Relaxed crystal structures

Zr2Si (P-62m), relaxed in r2SCAN:
{"group": "P-62m", "cell": {"a": 7.379, "c": 3.785}, "sites": [["Zr", "3f", 0.4051, 0, 0], ["Zr", "3g", 0.7441, 0, 0.5], ["Si", "1a", 0, 0, 0], ["Si", "2d", "1/3", "2/3", 0.5]]}

Ti2Sn (P-62m), relaxed in r2SCAN:
{"group": "P-62m", "cell": {"a": 7.392, "c": 3.617}, "sites": [["Ti", "3f", 0.3983, 0, 0], ["Ti", "3g", 0.7335, 0, 0.5], ["Sn", "1a", 0, 0, 0], ["Sn", "2d", "1/3", "2/3", 0.5]]}

Ti2Sn (P-62m), relaxed in r2SCANh:
{"group": "P-62m", "cell": {"a": 7.414, "c": 3.591}, "sites": [["Ti", "3f", 0.3986, 0, 0], ["Ti", "3g", 0.7301, 0, 0.5], ["Sn", "1a", 0, 0, 0], ["Sn", "2d", "1/3", "2/3", 0.5]]}

Zr2Ge (P-62m), relaxed in r2SCAN:
{"group": "P-62m", "cell": {"a": 7.446, "c": 3.814}, "sites": [["Zr", "3f", 0.4048, 0, 0], ["Zr", "3g", 0.7433, 0, 0.5], ["Ge", "1a", 0, 0, 0], ["Ge", "2d", "1/3", "2/3", 0.5]]}

Hf2Ge (P-62m), relaxed in r2SCAN:
{"group": "P-62m", "cell": {"a": 7.338, "c": 3.747}, "sites": [["Hf", "3f", 0.4045, 0, 0], ["Hf", "3g", 0.7439, 0, 0.5], ["Ge", "1a", 0, 0, 0], ["Ge", "2d", "1/3", "2/3", 0.5]]}
